Relaxed structures from a DFT study of Sn on Si's site at the 30° Shockley partial in Si (Fd-3m)

They can include metastable forms and reference structures, such as a clean host or a free molecule. Learned potentials proposed many of the starting structures, and made any amorphous part.

The defect in the dipole's cell (Si575Sn), relaxed in r2SCAN:
576
Lattice="20.5541 -18.8822 0.9265 19.5229 18.8822 -0.7957 0 0 15.3992" pbc="T T T"
Si 12 9.01 -0.308
Si 27.567 9.824 -0.265
Si 16.5 5.887 -0.151
Si 25.381 6.674 -0.176
Si 25.362 9.022 -0.185
Si 14.236 9.805 -0.199
Si 14.262 12.173 -0.176
Si 16.55 3.531 -0.086
Si 23.224 3.532 -0.074
Si 23.171 5.884 -0.126
Si 18.725 6.667 -0.124
Si 18.707 9.024 -0.137
Si 20.931 9.806 -0.134
Si 20.941 12.163 -0.103
Si 23.16 12.95 -0.131
Si 16.506 12.951 -0.111
Si 23.197 15.305 -0.064
Si 21.017 2.741 -0.048
Si 16.584 15.31 -0.026
Si 18.819 16.106 -0.007
Si 12.379 -0.413 0.139
Si 18.912 -0.398 0.08
Si 14.551 0.386 0.066
Si 21.116 0.387 0.059
Si 12.422 -2.78 0.264
Si 25.73 -2.744 0.261
Si 28.087 -6.661 0.403
Si 10.289 -6.036 0.435
Si 10.284 -3.728 0.435
Si 30.322 -5.836 0.502
Si 30.325 -3.439 0.47
Si 8.049 -6.727 0.555
Si 5.88 -2.774 0.671
Si 32.603 -2.71 0.833
Si 5.953 -0.393 0.85
Si 3.79 0.409 0.942
Si 39.559 -0.407 1.072
Si 37.37 0.399 1.126
Si 4.065 2.764 1.163
Si 6.333 3.53 1.243
Si 32.825 -0.368 1.283
Si 6.378 5.894 1.319
Si 33.116 3.614 1.437
Si 33.134 5.951 1.481
Si 8.627 6.646 1.518
Si 28.7 6.719 1.608
Si 28.688 9.056 1.631
Si 10.877 9.838 1.579
Si 9.187 -0.626 1.716
Si 10.951 2.69 1.68
Si 30.906 2.877 1.651
Si 13.14 5.871 1.684
Si 26.501 5.907 1.74
Si 15.36 9.028 1.74
Si 24.253 9.802 1.749
Si 13.175 3.509 1.763
Si 26.541 3.557 1.792
Si 19.842 5.881 1.81
Si 15.369 6.665 1.76
Si 22.058 6.665 1.799
Si 22.038 9.017 1.787
Si 17.592 9.808 1.786
Si 24.255 12.149 1.775
Si 17.61 12.167 1.817
Si 19.84 12.952 1.832
Si 28.829 -0.372 1.94
Si 24.473 0.394 1.937
Si 17.678 2.743 1.861
Si 24.346 2.749 1.852
Si 19.895 3.527 1.866
Si 19.899 15.309 1.908
Si 22.121 16.107 1.887
Si 15.595 -0.403 2.039
Si 22.268 -0.399 1.976
Si 11.247 0.365 2.036
Si 17.799 0.39 2.001
Si 17.968 -16.114 2.098
Si 20.193 -15.318 2.08
Si 20.168 -3.536 2.114
Si 15.722 -2.756 2.125
Si 22.381 -2.752 2.121
Si 20.241 -12.961 2.151
Si 15.823 -12.156 2.205
Si 22.471 -12.178 2.167
Si 15.822 -9.808 2.23
Si 22.487 -9.818 2.196
Si 18.038 -9.026 2.192
Si 24.719 -9.039 2.243
Si 18.014 -6.674 2.179
Si 24.707 -6.677 2.221
Si 13.57 -5.907 2.242
Si 20.23 -5.89 2.169
Si 13.525 -3.555 2.191
Si 26.897 -3.524 2.216
Si 11.388 -9.065 2.348
Si 26.938 -5.888 2.299
Si 9.172 -2.885 2.327
Si 29.123 -2.701 2.313
Si 30.891 0.618 2.261
Si 29.202 -9.853 2.402
Si 11.375 -6.728 2.371
Si 31.451 -6.659 2.462
Si 6.944 -5.957 2.5
Si 6.964 -3.619 2.546
Si 33.701 -5.904 2.663
Si 33.747 -3.538 2.741
Si 7.258 0.365 2.697
Si 36.018 -2.772 2.82
Si 2.721 -0.406 2.862
Si 0.531 0.4 2.916
Si 36.293 -0.417 3.041
Si 34.127 0.384 3.134
Si 7.478 2.706 3.151
Si 34.2 2.766 3.31
Si 32.027 6.719 3.425
Si 9.749 3.431 3.536
Si 29.791 3.719 3.542
Si 9.754 5.823 3.477
Si 29.787 6.027 3.544
Si 11.994 9.028 3.532
Si 11.989 6.646 3.578
Si 27.582 9.811 3.585
Si 14.32 2.729 3.727
Si 27.651 2.776 3.712
Si 16.496 5.881 3.7
Si 23.18 5.886 3.722
Si 18.722 6.664 3.727
Si 25.388 6.684 3.67
Si 18.708 9.021 3.712
Si 25.366 9.031 3.665
Si 14.232 9.814 3.651
Si 20.932 9.806 3.716
Si 14.253 12.184 3.677
Si 20.949 12.163 3.744
Si 16.496 12.955 3.743
Si 23.171 12.951 3.717
Si 27.693 0.407 3.834
Si 21.023 2.744 3.799
Si 16.544 3.524 3.766
Si 23.23 3.532 3.773
Si 16.55 15.315 3.821
Si 23.225 15.308 3.78
Si 18.792 16.107 3.842
Si 18.951 -0.396 3.917
Si 25.521 -0.396 3.909
Si 14.439 0.381 3.947
Si 21.154 0.391 3.896
Si 21.278 -16.114 3.998
Si 16.885 -15.313 4.046
Si 23.52 -15.321 4.022
Si 19.045 -2.75 4.025
Si 12.226 -0.432 4.046
Si 16.918 -12.957 4.112
Si 23.577 -12.961 4.095
Si 19.138 -12.172 4.085
Si 19.145 -9.815 4.114
Si 21.369 -9.033 4.117
Si 21.348 -6.677 4.102
Si 16.901 -5.893 4.105
Si 23.573 -5.897 4.13
Si 16.841 -3.541 4.051
Si 23.518 -3.54 4.062
Si 12.415 -2.777 4.122
Si 25.738 -2.744 4.102
Si 25.819 -12.187 4.161
Si 12.508 -9.833 4.245
Si 25.844 -9.819 4.182
Si 14.713 -9.029 4.164
Si 14.692 -6.681 4.155
Si 28.092 -6.659 4.25
Si 28.085 -9.04 4.299
Si 10.245 -5.915 4.292
Si 30.331 -5.84 4.349
Si 10.225 -3.555 4.3
Si 30.345 -3.451 4.28
Si 8.047 -6.726 4.407
Si 5.925 -2.793 4.513
Si 6.136 -0.431 4.636
Si 32.63 -2.733 4.663
Si 3.929 0.392 4.745
Si 30.935 0.614 4.716
Si 32.985 -0.402 5.03
Si 39.495 -0.407 4.959
Si 37.302 0.396 5.025
Si 4.086 2.756 5.002
Si 6.348 3.519 5.076
Si 6.386 5.888 5.159
Si 33.133 3.614 5.255
Si 33.14 5.951 5.325
Si 30.932 2.866 5.372
Si 8.632 6.644 5.362
Si 10.876 9.84 5.429
Si 10.923 2.677 5.544
Si 13.13 5.859 5.529
Si 28.696 6.723 5.507
Si 28.688 9.059 5.506
Si 13.16 3.493 5.613
Si 26.534 3.561 5.629
Si 26.496 5.91 5.59
Si 15.362 6.659 5.608
Si 22.061 6.665 5.647
Si 15.357 9.023 5.585
Si 22.038 9.017 5.637
Si 17.591 9.803 5.632
Si 24.252 9.8 5.601
Si 24.251 12.147 5.631
Si 28.983 -0.352 5.685
Si 17.684 2.744 5.708
Si 24.34 2.75 5.706
Si 19.898 3.528 5.714
Si 19.844 5.882 5.658
Si 17.614 12.163 5.66
Si 19.844 12.951 5.676
Si 19.907 15.308 5.74
Si 22.132 16.107 5.721
Si 15.631 -0.403 5.846
Si 17.826 0.392 5.823
Si 24.435 0.395 5.827
Si 20.184 -15.318 5.936
Si 22.24 -0.4 5.851
Si 17.955 -16.116 5.956
Si 20.236 -12.96 6.004
Si 15.826 -12.155 6.05
Si 22.466 -12.173 6.02
Si 22.487 -9.814 6.046
Si 18.038 -9.026 6.043
Si 18.012 -6.674 6.032
Si 20.228 -5.892 6.02
Si 13.532 -3.558 6.041
Si 20.163 -3.538 5.96
Si 15.728 -2.756 5.97
Si 22.374 -2.753 5.961
Si 11.09 0.346 5.986
Si 15.822 -9.807 6.08
Si 24.721 -9.033 6.094
Si 24.713 -6.67 6.069
Si 13.575 -5.91 6.085
Si 26.948 -5.878 6.144
Si 26.913 -3.509 6.058
Si 29.153 -2.688 6.112
Si 29.203 -9.854 6.25
Si 11.388 -9.067 6.174
Si 11.379 -6.731 6.172
Si 31.446 -6.657 6.319
Si 9.146 -2.875 6.306
Si 6.938 -5.96 6.355
Si 6.946 -3.623 6.426
Si 33.691 -5.897 6.524
Si 33.731 -3.528 6.611
Si 35.998 -2.764 6.68
Si 2.782 -0.405 6.656
Si 0.59 0.399 6.721
Si 7.093 0.392 6.651
Si 36.154 -0.4 6.937
Si 9.142 -0.623 6.962
Si 33.945 0.421 7.045
Si 7.449 2.722 7.021
Si 34.159 2.784 7.166
Si 9.746 5.825 7.329
Si 32.03 6.719 7.271
Si 9.733 3.438 7.391
Si 29.85 3.546 7.379
Si 29.831 5.907 7.387
Si 11.989 6.634 7.422
Si 12.001 9.008 7.37
Si 27.568 9.824 7.436
Si 27.651 2.788 7.543
Si 16.5 5.887 7.548
Si 25.381 6.673 7.524
Si 25.362 9.022 7.516
Si 14.235 9.808 7.497
Si 14.26 12.177 7.522
Si 27.83 0.45 7.606
Si 14.332 2.733 7.573
Si 16.55 3.531 7.614
Si 23.224 3.532 7.625
Si 23.172 5.884 7.574
Si 18.725 6.667 7.577
Si 18.707 9.024 7.562
Si 20.931 9.806 7.566
Si 20.941 12.163 7.596
Si 23.16 12.95 7.569
Si 16.505 12.952 7.584
Si 16.584 15.311 7.648
Si 23.197 15.305 7.635
Si 25.626 -0.39 7.723
Si 21.017 2.741 7.652
Si 18.82 16.106 7.677
Si 21.292 -16.115 7.839
Si 12.379 -0.413 7.839
Si 18.912 -0.398 7.78
Si 14.551 0.386 7.766
Si 21.116 0.387 7.758
Si 16.862 -15.317 7.9
Si 23.531 -15.324 7.861
Si 23.582 -12.964 7.938
Si 19.131 -12.174 7.937
Si 16.838 -3.539 7.904
Si 23.508 -3.536 7.899
Si 19.045 -2.751 7.877
Si 25.725 -2.744 7.929
Si 16.908 -12.96 7.963
Si 25.824 -12.194 8.004
Si 19.144 -9.817 7.964
Si 25.845 -9.825 8.029
Si 14.707 -9.033 8.015
Si 21.368 -9.033 7.968
Si 14.682 -6.684 8.008
Si 21.352 -6.676 7.951
Si 16.892 -5.893 7.956
Si 23.578 -5.894 7.977
Si 12.422 -2.78 7.965
Si 12.493 -9.818 8.094
Si 28.084 -9.043 8.147
Si 28.087 -6.662 8.098
Si 10.289 -6.036 8.136
Si 10.285 -3.728 8.137
Si 30.326 -3.439 8.103
Si 30.32 -5.836 8.205
Si 8.049 -6.727 8.256
Si 5.88 -2.774 8.371
Si 32.6 -2.712 8.539
Si 5.954 -0.393 8.549
Si 3.789 0.408 8.641
Si 39.557 -0.408 8.766
Si 37.367 0.399 8.819
Si 4.064 2.762 8.862
Si 6.333 3.527 8.942
Si 32.821 -0.37 8.986
Si 6.376 5.891 9.017
Si 33.114 3.614 9.131
Si 33.133 5.951 9.178
Si 8.626 6.642 9.216
Si 28.701 6.717 9.309
Si 28.689 9.055 9.331
Si 10.887 9.811 9.263
Si 9.186 -0.626 9.416
Si 10.95 2.691 9.379
Si 30.906 2.874 9.353
Si 13.138 5.874 9.379
Si 26.504 5.9 9.437
Si 15.358 9.028 9.437
Si 24.348 2.747 9.55
Si 13.174 3.512 9.46
Si 26.546 3.548 9.486
Si 19.842 5.881 9.51
Si 15.368 6.666 9.458
Si 22.059 6.665 9.5
Si 22.038 9.017 9.488
Si 17.59 9.809 9.484
Si 24.253 9.8 9.45
Si 24.255 12.149 9.476
Si 17.61 12.169 9.514
Si 19.839 12.953 9.53
Si 28.804 -0.324 9.608
Si 24.475 0.394 9.634
Si 17.679 2.743 9.561
Si 19.896 3.526 9.566
Si 19.893 15.31 9.601
Si 22.117 16.106 9.584
Si 15.596 -0.402 9.74
Si 22.27 -0.4 9.674
Si 11.246 0.365 9.736
Si 17.8 0.391 9.702
Si 17.967 -16.114 9.795
Si 20.192 -15.319 9.778
Si 20.24 -12.962 9.85
Si 20.175 -3.536 9.811
Si 15.724 -2.755 9.827
Si 22.391 -2.752 9.814
Si 15.822 -12.157 9.904
Si 22.469 -12.18 9.866
Si 15.822 -9.808 9.929
Si 22.485 -9.82 9.895
Si 18.038 -9.026 9.892
Si 24.717 -9.043 9.942
Si 18.015 -6.674 9.878
Si 24.707 -6.68 9.92
Si 13.57 -5.907 9.942
Si 20.232 -5.89 9.868
Si 13.526 -3.554 9.891
Si 26.853 -3.527 9.887
Si 29.03 -2.644 9.85
Si 11.388 -9.066 10.049
Si 26.939 -5.893 9.995
Si 9.171 -2.885 10.028
Si 30.887 0.612 9.965
Si 29.201 -9.858 10.099
Si 11.376 -6.728 10.071
Si 31.465 -6.699 10.144
Si 6.943 -5.957 10.2
Si 6.963 -3.619 10.246
Si 33.704 -5.905 10.367
Si 33.791 -3.536 10.428
Si 7.257 0.364 10.397
Si 36.048 -2.773 10.501
Si 2.719 -0.407 10.56
Si 0.528 0.397 10.612
Si 36.297 -0.415 10.737
Si 34.137 0.405 10.822
Si 7.478 2.704 10.85
Si 34.205 2.78 11.004
Si 32.028 6.717 11.124
Si 9.748 3.43 11.235
Si 29.793 3.716 11.245
Si 9.753 5.822 11.176
Si 29.788 6.025 11.245
Si 11.996 9.022 11.232
Si 11.99 6.642 11.277
Si 27.582 9.809 11.284
Si 14.318 2.733 11.427
Si 27.651 2.775 11.414
Si 16.494 5.882 11.399
Si 23.182 5.883 11.422
Si 18.72 6.665 11.427
Si 25.392 6.677 11.37
Si 18.706 9.023 11.411
Si 25.368 9.026 11.364
Si 14.233 9.81 11.351
Si 20.93 9.807 11.415
Si 14.258 12.18 11.377
Si 20.947 12.165 11.443
Si 16.5 12.955 11.443
Si 23.169 12.951 11.417
Si 27.692 0.408 11.539
Si 21.026 2.742 11.499
Si 16.543 3.525 11.466
Si 23.233 3.53 11.473
Si 16.556 15.315 11.52
Si 23.218 15.308 11.48
Si 18.795 16.106 11.542
Si 18.955 -0.396 11.617
Si 25.52 -0.393 11.609
Si 14.438 0.384 11.647
Si 21.159 0.389 11.596
Si 21.275 -16.118 11.696
Si 16.89 -15.308 11.744
Si 23.516 -15.327 11.721
Si 19.053 -2.75 11.725
Si 12.226 -0.431 11.746
Si 16.921 -12.954 11.811
Si 23.57 -12.97 11.795
Si 19.14 -12.17 11.784
Si 19.147 -9.814 11.813
Si 21.37 -9.032 11.817
Si 21.35 -6.676 11.802
Si 16.902 -5.893 11.804
Si 23.576 -5.897 11.83
Si 16.847 -3.541 11.751
Si 23.522 -3.54 11.763
Si 12.415 -2.776 11.822
Si 25.74 -2.741 11.802
Si 25.811 -12.201 11.86
Si 12.509 -9.834 11.944
Si 25.831 -9.838 11.881
Si 14.714 -9.03 11.864
Si 14.693 -6.681 11.855
Sn 30.361 -3.438 11.947
Si 28.067 -9.069 11.998
Si 28.07 -6.699 11.951
Si 10.245 -5.916 11.992
Si 10.225 -3.556 11.999
Si 8.046 -6.727 12.107
Si 30.331 -6.007 12.053
Si 5.921 -2.793 12.213
Si 6.133 -0.431 12.336
Si 32.803 -2.681 12.386
Si 3.926 0.39 12.445
Si 30.938 0.599 12.422
Si 33.023 -0.356 12.737
Si 39.496 -0.408 12.659
Si 37.304 0.397 12.724
Si 4.083 2.754 12.702
Si 6.346 3.516 12.777
Si 6.384 5.884 12.86
Si 33.134 3.612 12.956
Si 33.14 5.95 13.025
Si 30.933 2.858 13.073
Si 8.631 6.639 13.064
Si 10.883 9.812 13.144
Si 10.922 2.678 13.244
Si 13.128 5.864 13.234
Si 28.697 6.722 13.207
Si 28.688 9.058 13.205
Si 13.159 3.497 13.315
Si 26.538 3.553 13.338
Si 26.498 5.904 13.293
Si 15.361 6.658 13.309
Si 22.061 6.664 13.345
Si 15.357 9.022 13.286
Si 22.037 9.017 13.335
Si 17.59 9.804 13.333
Si 24.252 9.798 13.299
Si 24.25 12.146 13.329
Si 28.972 -0.331 13.412
Si 17.684 2.744 13.407
Si 24.342 2.748 13.409
Si 19.899 3.527 13.413
Si 19.844 5.882 13.357
Si 17.614 12.164 13.361
Si 19.844 12.952 13.377
Si 19.901 15.309 13.446
Si 22.128 16.107 13.424
Si 15.631 -0.403 13.544
Si 17.827 0.392 13.522
Si 24.44 0.394 13.532
Si 20.184 -15.318 13.636
Si 22.244 -0.401 13.553
Si 17.956 -16.115 13.656
Si 20.236 -12.96 13.704
Si 15.827 -12.155 13.75
Si 22.466 -12.174 13.72
Si 22.486 -9.814 13.747
Si 18.039 -9.026 13.743
Si 18.013 -6.673 13.732
Si 20.23 -5.891 13.72
Si 13.533 -3.558 13.739
Si 20.171 -3.537 13.663
Si 15.729 -2.756 13.668
Si 22.385 -2.754 13.669
Si 11.089 0.346 13.686
Si 15.823 -9.806 13.779
Si 24.72 -9.035 13.794
Si 24.714 -6.67 13.77
Si 13.576 -5.91 13.784
Si 26.95 -5.88 13.847
Si 26.886 -3.509 13.78
Si 11.388 -9.068 13.873
Si 11.379 -6.732 13.871
Si 29.201 -9.862 13.952
Si 31.457 -6.697 14.038
Si 9.144 -2.875 14.005
Si 29.076 -2.634 13.956
Si 6.937 -5.96 14.054
Si 6.944 -3.623 14.125
Si 33.697 -5.904 14.223
Si 33.78 -3.535 14.338
Si 36.028 -2.766 14.399
Si 2.781 -0.406 14.357
Si 0.589 0.398 14.423
Si 7.092 0.392 14.351
Si 36.165 -0.398 14.641
Si 9.142 -0.623 14.66
Si 7.448 2.722 14.721
Si 33.965 0.441 14.757
Si 34.167 2.798 14.872
Si 9.746 5.824 15.032
Si 32.031 6.717 14.972
Si 9.733 3.437 15.093
Si 29.85 3.546 15.078
Si 29.832 5.907 15.086
Si 11.988 6.635 15.134
Si 27.837 0.447 15.342
Si 14.331 2.733 15.273
Si 27.652 2.786 15.264
Si 25.631 -0.392 15.431
Si 21.291 -16.115 15.54
Si 16.869 -15.311 15.601
Si 23.531 -15.324 15.562
Si 23.582 -12.964 15.639
Si 19.134 -12.172 15.637
Si 16.838 -3.539 15.602
Si 23.512 -3.535 15.618
Si 19.045 -2.751 15.576
Si 16.912 -12.955 15.664
Si 25.824 -12.194 15.704
Si 19.146 -9.815 15.664
Si 25.845 -9.825 15.729
Si 14.708 -9.034 15.714
Si 21.369 -9.032 15.668
Si 14.682 -6.684 15.707
Si 21.353 -6.675 15.651
Si 16.892 -5.893 15.655
Si 23.578 -5.893 15.679
Si 12.494 -9.819 15.794
Si 28.084 -9.043 15.847
